Relaxed structures from a DFT study of an interstitial O2 molecule in amorphous In-Ga-Zn oxide (In:Ga:Zn = 1:1:2)

They can include metastable forms and reference structures, such as a clean host or a free molecule. Learned potentials proposed many of the starting structures, and made any amorphous part.

A periodic cell (Ga18In18O92Zn36, net moment 2 μB), relaxed in r2SCAN:
164
Lattice="12.7859 0 0 0 12.7859 0 0 0 12.7859" pbc="T T T"
O 12.285 4.545 0.018
O 11.018 7.553 0.005
Ga 12.656 8.434 0.147
In 4.853 10.254 0.183
Zn 11.077 11.457 0.27
O 12.667 10.271 0.41
O 2.895 5.695 0.453
O 4.88 12.326 0.543
In 11.523 2.25 0.585
O 2.725 2.915 0.563
Zn 8.505 3.126 0.607
Zn 7.22 7.645 0.744
O 6.857 9.654 0.661
O 9.659 10.205 0.716
O 3.909 2.763 0.777
In 10.452 5.553 0.887
O 6.672 2.615 0.967
O 7.945 12.578 0.988
In 0.977 5.525 1.202
O 1.492 12.706 1.193
O 11.161 0.286 1.335
Ga 1.276 10.903 1.405
Zn 6.322 0.688 1.521
O 0.747 7.617 1.509
O 3.041 10.324 1.453
Ga 8.098 10.833 1.461
O 10.123 3.479 1.593
In 4.464 6.471 1.649
O 8.91 6.987 1.614
Zn 10.039 8.562 1.628
O 0.243 2.506 2.036
O 11.853 5.618 2.433
Zn 4.092 11.91 2.441
O 6.246 7.31 2.535
O 4.72 4.643 2.619
Zn 6.283 3.539 2.872
In 1.435 1.053 2.986
Ga 10.923 0.357 3.111
O 1.625 4.717 3.053
Zn 7.921 6.247 3.145
O 0.931 10.324 3.136
Zn 12.494 3.884 3.246
O 3.221 7.338 3.206
Zn 12.383 7.303 3.158
O 11.093 8.701 3.233
O 7.982 10.249 3.23
O 5.556 0.228 3.256
O 3.167 2.172 3.281
O 7.942 4.376 3.301
In 2.958 9.362 3.4
O 4.96 10.185 3.407
Zn 9.617 3.492 3.504
Ga 3.295 3.954 3.499
O 9.521 1.433 3.62
Ga 12.081 10.077 3.912
O 10.735 11.432 3.886
O 2.821 12.46 3.91
In 6.36 8.715 4.034
O 12.425 0.821 4.115
Zn 2.088 6.231 4.31
Ga 4.316 1.177 4.488
O 5.569 2.678 4.558
O 11.15 3.905 4.612
Ga 9.082 10.818 4.554
Zn 6.031 11.563 4.654
O 8.055 7.373 4.782
O 0.316 6.696 4.928
O 3.143 4.754 5.216
Ga 8.863 1.145 5.277
Zn 11.564 5.511 5.541
O 2.884 9.66 5.477
O 8.21 12.249 5.461
O 12.531 9.643 5.647
O 6.753 9.968 5.677
Zn 2.984 11.59 5.683
O 5.129 7.48 5.8
O 4.84 12.511 5.824
Ga 12.153 1.117 5.88
O 8.072 2.648 5.948
O 3.339 1.774 6.02
Ga 6.296 3.15 6.143
Zn 9.36 8.088 6.088
O 9.671 10.015 6.117
Zn 7.033 6.535 6.175
Zn 4.488 5.673 6.267
O 10.368 1.381 6.445
In 0.362 7.938 6.638
Ga 3.772 8.527 6.595
O 6.304 4.904 6.7
O 10.979 7.187 6.665
O 0.524 2.253 6.753
O 12.681 12.46 6.848
In 2.498 3.435 6.85
Zn 9.5 3.42 6.877
O 2.355 7.474 7.147
In 11.594 10.764 7.08
O 10.912 4.553 7.227
Zn 8.462 11.338 7.259
Ga 6.543 9.258 7.356
O 7.738 7.81 7.537
In 4.298 0.708 7.621
O 1.008 4.745 7.617
O 2.613 11.944 7.616
O 5.704 2.402 7.766
Zn 1.252 0.69 7.958
O 3.786 4.897 7.963
O 4.806 9.23 7.959
In 12.36 3.387 8.246
O 10.186 11.559 8.359
O 7.921 0.299 8.535
In 9.969 0.846 8.507
O 0.284 9.899 8.457
O 7.341 10.423 8.532
O 2.733 2.007 8.562
In 10.992 6.176 8.568
In 2.136 6.055 8.74
O 0.065 7.161 8.744
O 9.121 2.803 8.772
Ga 1.702 11.034 8.984
Zn 5.302 4.772 9.14
O 11.764 1.572 9.18
In 7.12 2.127 9.237
O 5.152 12.436 9.232
Zn 7.785 7.268 9.392
Zn 4.535 10.489 9.42
Ga 6.939 11.867 9.676
O 9.411 6.189 9.839
Ga 12.539 8.7 9.782
O 1.014 12.542 9.784
O 11.544 4.4 9.925
O 6.184 6.295 9.919
O 10.761 8.998 10.065
O 2.785 10.092 10.076
Ga 3.089 2.622 10.234
Zn 10.082 10.815 10.2
O 3.198 6.742 10.359
O 1.895 4.048 10.47
Ga 12.337 0.492 10.574
O 7.262 3.778 10.551
In 9.531 3.899 10.571
O 4.557 3.699 10.767
O 8.371 11.524 10.91
O 5.748 10.714 10.99
O 6.663 1.082 11.089
Zn 0.159 3.841 11.193
Zn 5.075 7.232 11.174
Zn 2.614 8.485 11.172
O 11.085 12.15 11.219
O 3.293 1.155 11.309
Zn 9.852 7.699 11.251
O 7.952 8.047 11.272
O 0.699 8.323 11.288
Zn 4.923 0.094 11.382
Zn 3.234 5.122 11.503
Zn 7.509 9.87 11.535
Zn 7.216 5.525 11.558
O 0.15 1.777 11.794
O 9.62 2.116 11.948
Zn 6.017 2.877 11.903
Zn 8.508 0.447 12.011
O 8.921 4.908 12.339
O 4.162 8.444 12.332
Zn 1.816 0.839 12.393
O 5.929 6.304 12.778

A periodic cell (Ga18In18O92Zn36, net moment 2 μB), relaxed in HSE06:
164
Lattice="12.7859 0 0 0 12.7859 0 0 0 12.7859" pbc="T T T"
O 12.314 4.583 0.028
O 5.931 6.31 0.002
Ga 12.658 8.429 0.128
In 4.854 10.252 0.191
Zn 11.094 11.439 0.277
O 12.687 10.258 0.421
O 2.914 5.692 0.466
In 11.507 2.212 0.601
O 2.732 2.881 0.626
Zn 8.511 3.141 0.603
O 4.88 12.305 0.559
O 6.856 9.659 0.656
O 9.663 10.2 0.724
O 3.907 2.752 0.769
Zn 7.217 7.649 0.755
In 10.472 5.555 0.872
O 6.68 2.604 0.962
O 7.942 12.566 0.985
In 0.993 5.542 1.202
O 1.498 12.685 1.206
O 11.162 0.266 1.354
Ga 1.284 10.884 1.429
Zn 6.325 0.675 1.53
O 0.743 7.611 1.489
O 3.048 10.308 1.468
Ga 8.106 10.827 1.456
O 10.142 3.481 1.575
O 8.915 6.984 1.603
Zn 10.05 8.556 1.63
In 4.475 6.441 1.675
O 0.21 2.476 2.052
O 11.844 5.629 2.427
Zn 4.082 11.915 2.445
O 6.24 7.317 2.541
O 4.709 4.638 2.657
Zn 6.28 3.535 2.88
In 1.43 1.048 2.983
O 1.617 4.717 3.042
Ga 10.947 0.35 3.129
Zn 7.931 6.254 3.142
Zn 12.387 7.307 3.144
Zn 12.474 3.893 3.221
O 3.21 7.332 3.195
O 11.107 8.707 3.234
O 0.94 10.296 3.151
O 8 10.256 3.229
O 5.544 0.229 3.26
O 3.144 2.174 3.301
O 7.946 4.379 3.257
In 2.984 9.348 3.402
O 4.973 10.174 3.402
Zn 9.611 3.485 3.484
Ga 3.274 3.95 3.514
O 9.545 1.424 3.624
Ga 12.089 10.072 3.926
O 10.752 11.429 3.9
O 2.812 12.47 3.91
In 6.394 8.736 4.014
O 12.443 0.811 4.137
Zn 2.077 6.225 4.305
Ga 4.308 1.18 4.492
O 5.578 2.658 4.559
O 11.132 3.916 4.601
Ga 9.092 10.829 4.557
Zn 6.002 11.56 4.652
O 8.05 7.387 4.774
O 0.308 6.697 4.927
O 3.111 4.746 5.226
Ga 8.882 1.152 5.276
Zn 11.542 5.514 5.53
O 2.908 9.668 5.462
O 8.238 12.258 5.465
O 12.521 9.641 5.667
O 6.749 9.973 5.668
Zn 2.973 11.597 5.685
O 5.108 7.476 5.798
O 4.824 12.521 5.822
Ga 12.169 1.123 5.895
O 8.094 2.658 5.929
O 3.35 1.795 6.035
Ga 6.317 3.144 6.129
Zn 9.348 8.098 6.094
O 9.677 10.021 6.117
Zn 4.495 5.651 6.237
Zn 7.002 6.572 6.168
O 10.382 1.391 6.446
O 6.306 4.905 6.625
In 0.331 7.927 6.627
Ga 3.769 8.531 6.588
O 10.959 7.17 6.662
O 0.529 2.258 6.782
In 2.511 3.437 6.881
Zn 9.52 3.418 6.88
O 12.677 12.467 6.862
O 2.329 7.506 7.138
In 11.597 10.778 7.085
O 10.94 4.548 7.237
Ga 6.535 9.279 7.348
Zn 8.471 11.344 7.258
O 7.719 7.826 7.533
In 4.311 0.722 7.612
O 2.605 11.957 7.618
O 1.035 4.724 7.68
O 5.735 2.4 7.755
O 4.804 9.233 7.948
Zn 1.271 0.701 7.966
O 3.791 4.918 7.955
In 12.365 3.388 8.267
O 10.191 11.579 8.348
O 7.936 0.321 8.541
In 9.969 0.859 8.492
O 0.262 9.928 8.474
O 7.325 10.448 8.517
O 2.767 2.007 8.575
In 10.993 6.166 8.564
In 2.154 6.093 8.706
O 0.044 7.176 8.721
O 9.123 2.812 8.772
Ga 1.686 11.053 8.982
O 11.746 1.579 9.19
In 7.129 2.139 9.233
Zn 5.258 4.78 9.181
O 5.16 12.441 9.196
Zn 7.781 7.259 9.382
Zn 4.53 10.513 9.399
Ga 6.94 11.894 9.664
O 9.418 6.196 9.821
Ga 12.524 8.707 9.771
O 1.011 12.56 9.795
O 11.536 4.387 9.937
O 6.185 6.283 9.93
O 2.78 10.104 10.043
O 10.755 9.005 10.063
Zn 10.079 10.826 10.187
Ga 3.096 2.592 10.26
O 3.181 6.724 10.353
O 1.893 3.982 10.531
Ga 12.317 0.49 10.571
O 7.282 3.762 10.569
In 9.535 3.884 10.577
O 4.559 3.682 10.772
O 8.362 11.523 10.896
O 5.726 10.761 10.993
O 6.657 1.068 11.062
Zn 2.611 8.498 11.134
Zn 0.143 3.821 11.217
Zn 5.076 7.225 11.188
Zn 9.843 7.709 11.242
O 7.942 8.062 11.248
O 11.096 12.131 11.224
O 3.296 1.131 11.335
O 0.692 8.334 11.268
Zn 4.927 0.061 11.386
Zn 3.195 5.111 11.506
Zn 7.477 9.88 11.52
Zn 7.225 5.528 11.56
O 0.121 1.752 11.815
O 9.618 2.11 11.949
Zn 6.033 2.853 11.894
Zn 8.491 0.441 12.007
O 8.945 4.915 12.327
O 4.163 8.483 12.28
Zn 1.79 0.796 12.38
O 11.019 7.556 12.781

A periodic cell (Ga18In18O92Zn36, charge -1, net moment 1 μB), relaxed in r2SCAN:
164
Lattice="12.7859 0 0 0 12.7859 0 0 0 12.7859" pbc="T T T"
O 12.313 4.611 0.003
O 11.025 7.584 0.006
O 2.991 2.933 0.161
Ga 12.664 8.467 0.15
In 4.854 10.247 0.163
Zn 11.068 11.466 0.268
O 2.914 5.785 0.414
O 12.673 10.304 0.407
O 4.229 2.599 0.509
O 4.88 12.307 0.541
In 11.524 2.227 0.587
Zn 8.545 3.131 0.625
Zn 7.239 7.643 0.735
O 6.86 9.65 0.662
O 9.658 10.212 0.729
In 10.485 5.574 0.894
O 7.942 12.57 1.02
O 6.778 2.594 1.083
In 1.008 5.572 1.172
O 1.537 12.746 1.222
O 11.154 0.279 1.356
O 3.033 10.321 1.441
Ga 1.283 10.95 1.393
Zn 6.315 0.697 1.54
O 0.752 7.655 1.518
Ga 8.092 10.826 1.476
O 10.167 3.493 1.613
O 8.922 6.995 1.628
Zn 10.048 8.57 1.632
In 4.485 6.463 1.651
O 0.273 2.507 1.997
O 11.877 5.642 2.436
Zn 4.063 11.93 2.411
O 6.265 7.313 2.533
O 4.77 4.654 2.631
Zn 6.327 3.519 2.884
In 1.431 1.062 3.014
O 1.643 4.728 2.998
Ga 10.896 0.357 3.126
O 0.924 10.356 3.127
Zn 12.515 3.889 3.195
Zn 7.937 6.257 3.161
O 3.227 7.338 3.197
Zn 12.397 7.319 3.174
O 11.1 8.712 3.235
O 7.976 10.252 3.248
O 5.543 0.205 3.259
O 3.177 2.16 3.251
Ga 3.305 3.941 3.406
O 7.971 4.396 3.377
In 2.944 9.362 3.385
O 4.948 10.171 3.407
Zn 9.648 3.513 3.528
O 9.513 1.448 3.652
Ga 12.08 10.096 3.913
O 10.718 11.438 3.912
O 2.822 12.455 3.916
In 6.344 8.705 4.045
O 12.397 0.862 4.107
Zn 2.092 6.216 4.286
Ga 4.322 1.176 4.476
O 5.593 2.655 4.567
O 11.218 3.89 4.604
Ga 9.061 10.819 4.587
Zn 5.999 11.543 4.642
O 8.049 7.379 4.809
O 0.337 6.704 4.936
O 3.134 4.723 5.152
Ga 8.855 1.164 5.31
O 2.876 9.638 5.47
O 8.218 12.261 5.498
Zn 11.622 5.479 5.566
O 12.512 9.64 5.643
O 6.752 9.971 5.677
Zn 2.992 11.573 5.669
O 5.115 7.472 5.78
O 4.843 12.508 5.829
Ga 12.109 1.142 5.873
O 3.335 1.77 5.994
O 8.057 2.659 5.981
Zn 9.366 8.082 6.105
O 9.657 10.013 6.146
Ga 6.28 3.145 6.164
Zn 4.465 5.659 6.193
Zn 7.013 6.546 6.198
O 10.345 1.401 6.494
Ga 3.767 8.515 6.602
O 0.5 2.253 6.744
O 6.275 4.909 6.705
O 10.989 7.18 6.676
In 0.367 7.951 6.656
In 2.462 3.432 6.795
O 12.669 12.453 6.772
Zn 9.45 3.435 6.946
In 11.578 10.776 7.077
O 10.895 4.538 7.233
O 2.348 7.488 7.191
Zn 8.461 11.387 7.298
Ga 6.557 9.288 7.369
O 0.963 4.765 7.55
In 4.283 0.71 7.615
O 7.723 7.817 7.561
O 2.611 11.917 7.587
O 5.692 2.408 7.794
Zn 1.239 0.662 7.901
O 3.733 4.906 7.88
O 4.815 9.229 7.951
In 12.367 3.386 8.26
O 0.274 9.85 8.412
O 10.188 11.595 8.371
O 2.69 2.001 8.498
O 7.335 10.46 8.544
O 7.903 0.34 8.605
In 9.943 0.882 8.575
In 10.983 6.162 8.574
O 9.056 2.84 8.825
In 2.106 6.011 8.753
O 0.054 7.137 8.772
Ga 1.697 10.997 8.944
Zn 5.215 4.787 9.076
O 11.743 1.604 9.229
O 5.131 12.435 9.224
In 7.047 2.152 9.336
Zn 7.76 7.247 9.412
Zn 4.527 10.495 9.415
Ga 6.914 11.89 9.726
O 0.919 12.488 9.651
O 9.402 6.194 9.845
Ga 12.533 8.691 9.782
O 11.531 4.406 9.93
O 6.187 6.221 9.918
O 2.773 10.042 10.028
O 10.762 9.021 10.079
Ga 3.046 2.575 10.189
Zn 10.099 10.848 10.215
O 1.851 4.037 10.367
O 3.193 6.661 10.375
Ga 12.393 0.504 10.597
O 4.536 3.657 10.613
In 9.54 3.89 10.617
O 7.274 3.681 10.763
O 8.379 11.53 10.934
O 5.757 10.702 10.973
O 6.611 1.037 11.144
Zn 2.622 8.432 11.141
O 3.152 1.022 11.154
Zn 0.158 3.848 11.198
Zn 5.045 7.153 11.174
O 11.112 12.176 11.232
Zn 9.851 7.703 11.25
O 7.949 8.045 11.28
O 0.701 8.34 11.29
Zn 4.836 0.126 11.4
Zn 3.222 4.967 11.546
Zn 7.515 9.87 11.534
Zn 7.201 5.465 11.586
O 0.169 1.809 11.808
Zn 8.469 0.458 12.046
O 9.645 2.101 11.978
Zn 5.878 2.863 12.046
O 4.178 8.446 12.287
O 8.961 4.934 12.364
Zn 1.928 1.169 12.615
O 5.946 6.3 12.784

A periodic cell (Ga18In18O92Zn36, charge -1, net moment 1 μB), relaxed in HSE06:
164
Lattice="12.7859 0 0 0 12.7859 0 0 0 12.7859" pbc="T T T"
O 5.949 6.304 0.007
Ga 12.666 8.464 0.133
O 2.997 2.909 0.201
In 4.854 10.245 0.175
Zn 11.083 11.443 0.273
O 2.939 5.795 0.426
O 12.692 10.293 0.418
O 4.209 2.551 0.516
In 11.494 2.167 0.6
Zn 8.547 3.151 0.62
O 4.876 12.286 0.551
Zn 7.236 7.647 0.744
O 6.856 9.655 0.659
O 9.658 10.208 0.738
In 10.512 5.578 0.869
O 7.931 12.559 1.016
O 6.782 2.588 1.075
In 1.034 5.603 1.176
O 1.54 12.728 1.24
O 11.15 0.246 1.381
Ga 1.289 10.933 1.419
Zn 6.312 0.687 1.547
O 0.745 7.66 1.507
O 3.039 10.31 1.459
Ga 8.096 10.822 1.474
O 10.192 3.493 1.584
O 8.929 6.991 1.612
Zn 10.057 8.563 1.635
In 4.498 6.437 1.676
O 0.237 2.479 1.997
O 11.862 5.655 2.432
Zn 4.043 11.941 2.41
O 6.26 7.316 2.54
O 4.757 4.644 2.657
Zn 6.324 3.515 2.886
In 1.426 1.065 3.01
O 1.635 4.729 2.987
O 0.932 10.331 3.143
Ga 10.921 0.347 3.151
Zn 12.493 3.901 3.16
Zn 7.952 6.261 3.154
O 3.216 7.331 3.187
Zn 12.393 7.322 3.165
O 11.109 8.72 3.239
O 7.995 10.259 3.249
O 5.524 0.204 3.26
O 3.153 2.164 3.277
O 7.979 4.394 3.323
Ga 3.285 3.94 3.421
In 2.968 9.347 3.387
O 4.962 10.153 3.404
Zn 9.648 3.503 3.5
O 9.536 1.438 3.655
Ga 12.089 10.088 3.93
O 10.737 11.434 3.935
O 2.808 12.467 3.917
In 6.375 8.717 4.03
O 12.415 0.861 4.127
Zn 2.08 6.21 4.286
Ga 4.314 1.18 4.481
O 5.605 2.635 4.567
O 11.204 3.899 4.587
Ga 9.07 10.828 4.592
Zn 5.963 11.534 4.635
O 8.048 7.388 4.798
O 0.328 6.703 4.938
O 3.109 4.718 5.163
Ga 8.876 1.17 5.309
O 2.897 9.645 5.455
O 8.25 12.271 5.505
Zn 11.594 5.48 5.552
O 12.503 9.632 5.665
O 6.752 9.975 5.667
Zn 2.978 11.58 5.67
O 5.098 7.47 5.778
O 4.827 12.516 5.825
Ga 12.127 1.149 5.889
O 3.351 1.792 6.009
O 8.082 2.669 5.962
Zn 9.356 8.088 6.111
O 9.665 10.017 6.147
Ga 6.303 3.137 6.152
Zn 4.478 5.638 6.173
Zn 6.988 6.575 6.189
O 10.361 1.41 6.496
O 6.282 4.906 6.631
In 0.338 7.935 6.65
Ga 3.763 8.517 6.595
O 10.969 7.157 6.672
O 0.508 2.256 6.774
In 2.481 3.435 6.827
O 12.668 12.456 6.781
Zn 9.469 3.43 6.956
In 11.584 10.787 7.081
O 10.924 4.528 7.244
O 2.325 7.512 7.184
Zn 8.473 11.386 7.298
Ga 6.548 9.301 7.357
In 4.299 0.723 7.605
O 0.993 4.743 7.608
O 7.706 7.829 7.553
O 2.605 11.929 7.588
O 5.728 2.402 7.785
Zn 1.26 0.673 7.907
O 3.747 4.924 7.882
O 4.812 9.232 7.938
In 12.376 3.385 8.283
O 0.255 9.876 8.427
O 10.196 11.611 8.362
O 2.729 2.002 8.51
O 7.323 10.474 8.529
O 7.92 0.354 8.617
In 9.946 0.89 8.561
In 10.986 6.148 8.571
In 2.125 6.043 8.727
O 9.058 2.841 8.828
O 0.035 7.151 8.751
Ga 1.681 11.016 8.94
Zn 5.18 4.795 9.13
O 11.727 1.609 9.239
O 5.144 12.438 9.186
In 7.055 2.156 9.337
Zn 7.758 7.244 9.402
Zn 4.521 10.514 9.393
Ga 6.915 11.903 9.709
O 0.92 12.51 9.656
O 9.41 6.206 9.827
Ga 12.52 8.699 9.772
O 11.521 4.391 9.941
O 6.186 6.222 9.929
O 2.768 10.054 9.995
O 10.759 9.031 10.077
Ga 3.051 2.55 10.214
Zn 10.096 10.861 10.206
O 1.847 3.982 10.413
O 3.176 6.648 10.372
Ga 12.379 0.503 10.595
O 4.53 3.645 10.64
In 9.539 3.873 10.62
O 7.283 3.677 10.763
O 8.369 11.528 10.921
O 5.735 10.748 10.975
O 6.597 1.038 11.127
Zn 2.618 8.449 11.108
O 3.158 1.002 11.172
Zn 0.142 3.835 11.226
Zn 5.04 7.148 11.192
Zn 9.843 7.718 11.239
O 11.126 12.159 11.239
O 7.942 8.062 11.256
O 0.695 8.352 11.272
Zn 4.839 0.087 11.399
Zn 7.482 9.88 11.523
Zn 3.182 4.956 11.555
Zn 7.211 5.473 11.583
O 0.138 1.792 11.829
Zn 8.438 0.452 12.041
O 9.637 2.09 11.979
Zn 5.88 2.846 12.047
O 4.177 8.487 12.241
O 8.983 4.938 12.347
Zn 1.91 1.146 12.615
O 12.355 4.698 12.781
O 11.024 7.596 12.783

A periodic cell (Ga18In18O92Zn36, charge -2), relaxed in r2SCAN:
164
Lattice="12.7859 0 0 0 12.7859 0 0 0 12.7859" pbc="T T T"
Zn 1.92 1.374 0.02
O 11.001 7.479 0.042
In 4.89 10.3 0.117
O 12.29 4.597 0.174
Ga 12.697 8.245 0.229
Zn 11.146 11.326 0.27
O 3.06 6.108 0.421
O 12.708 10.1 0.506
O 4.867 12.358 0.497
In 11.447 2.083 0.576
Zn 8.463 3.092 0.597
O 2.368 3.254 0.563
O 6.865 9.654 0.673
O 9.65 10.158 0.716
Zn 7.271 7.648 0.765
O 6.612 2.624 0.948
In 1.298 5.26 1.047
In 10.475 5.485 0.971
O 7.919 12.563 0.999
O 1.548 12.69 1.214
O 11.125 0.143 1.351
O 3.097 10.28 1.429
Ga 1.332 10.89 1.374
Zn 6.292 0.703 1.483
Ga 8.113 10.825 1.48
O 10.097 3.333 1.56
O 8.922 6.978 1.647
O 0.535 7.195 1.586
Zn 10.08 8.534 1.638
In 4.576 6.489 1.753
O 0.13 2.3 2.083
Zn 4.124 11.898 2.406
O 4.764 4.604 2.597
O 6.331 7.292 2.597
Zn 6.376 3.567 2.907
O 11.261 5.318 2.936
In 1.452 0.954 3.048
O 1.606 4.689 3.04
Ga 11.022 0.291 3.141
O 0.995 10.278 3.113
O 5.584 0.219 3.239
O 3.195 2.116 3.192
Zn 12.547 3.803 3.155
Zn 8.059 6.235 3.232
Zn 12.186 6.98 3.243
O 11.161 8.601 3.223
O 8.086 4.345 3.341
O 3.26 7.346 3.266
O 7.992 10.264 3.255
Ga 3.307 3.896 3.416
In 3.006 9.379 3.424
O 5.008 10.184 3.404
Zn 9.862 3.521 3.511
O 9.66 1.429 3.67
O 10.765 11.33 3.818
Ga 12.139 9.989 3.883
O 2.9 12.41 3.913
In 6.403 8.727 4.066
O 12.516 0.601 4.192
Zn 2.083 6.229 4.286
Ga 4.354 1.168 4.466
O 5.613 2.668 4.549
Ga 9.116 10.851 4.558
Zn 6.072 11.58 4.651
O 11.63 3.288 4.834
O 8.091 7.391 4.848
O 0.301 6.575 4.974
O 3.161 4.704 5.129
Ga 8.887 1.198 5.288
O 8.232 12.291 5.45
O 2.96 9.666 5.489
O 12.587 9.643 5.636
Zn 12.303 4.895 5.749
O 6.756 9.986 5.698
Zn 3.055 11.584 5.69
Ga 12.095 1.455 5.784
O 5.123 7.477 5.816
O 4.9 12.534 5.841
O 8.113 2.731 5.93
O 3.332 1.752 5.963
Ga 6.331 3.162 6.138
O 9.682 10.075 6.127
Zn 4.465 5.661 6.174
Zn 7.016 6.571 6.224
Zn 9.373 8.133 6.175
O 10.318 1.457 6.51
Ga 3.756 8.505 6.639
O 6.272 4.922 6.684
In 0.278 7.891 6.669
In 2.507 3.408 6.827
O 12.502 12.657 6.823
O 0.579 2.289 6.877
Zn 9.559 3.418 6.954
O 10.965 7.492 6.986
In 11.641 10.84 7.025
O 0.923 4.869 7.204
O 2.306 7.503 7.173
O 10.995 4.557 7.257
Zn 8.499 11.391 7.285
Ga 6.539 9.31 7.384
In 4.295 0.725 7.632
O 7.712 7.846 7.572
O 2.583 11.929 7.568
O 5.744 2.394 7.743
Zn 1.215 0.664 7.881
O 3.727 4.908 7.869
O 4.809 9.221 7.989
O 10.222 11.559 8.381
In 10.04 0.855 8.541
In 12.54 3.451 8.451
O 0.253 9.873 8.47
O 7.344 10.483 8.529
O 7.957 0.317 8.586
O 2.827 1.992 8.556
In 10.968 6.177 8.606
In 2.039 5.972 8.7
O 9.114 2.822 8.808
O 0.102 7.083 8.849
Ga 1.692 11.01 8.949
Zn 5.209 4.828 9.078
O 11.753 1.64 9.318
In 7.127 2.144 9.25
O 5.115 12.433 9.255
Zn 7.789 7.274 9.406
Zn 4.533 10.479 9.465
O 1.462 3.973 9.706
Ga 6.935 11.896 9.724
O 1.011 12.544 9.677
Ga 12.558 8.66 9.825
O 9.364 6.173 9.867
O 6.198 6.259 9.9
O 11.498 4.461 10.031
O 2.762 10.044 10.028
O 10.796 8.979 10.172
Zn 10.162 10.821 10.209
Ga 2.901 2.728 10.263
O 3.209 6.633 10.302
Ga 12.441 0.492 10.623
O 7.266 3.736 10.638
In 9.537 3.875 10.614
O 4.515 3.74 10.666
O 8.431 11.525 10.922
O 5.836 10.708 10.954
O 6.62 1.053 11.075
Zn 5.165 7.281 11.133
Zn 2.624 8.385 11.092
Zn 4.787 0.212 11.332
Zn 0.166 3.877 11.294
Zn 9.856 7.65 11.284
O 7.953 8.043 11.288
O 0.721 8.253 11.348
O 11.239 12.072 11.255
O 3.205 1.273 11.364
Zn 3.514 5.194 11.621
Zn 7.236 5.499 11.573
Zn 7.581 9.878 11.552
O 0.125 1.797 11.856
O 9.578 2.053 11.94
Zn 5.926 2.864 11.881
Zn 8.475 0.419 12.019
O 2.123 3.775 11.967
O 4.234 8.556 12.124
O 8.936 4.884 12.392
O 5.976 6.338 12.779
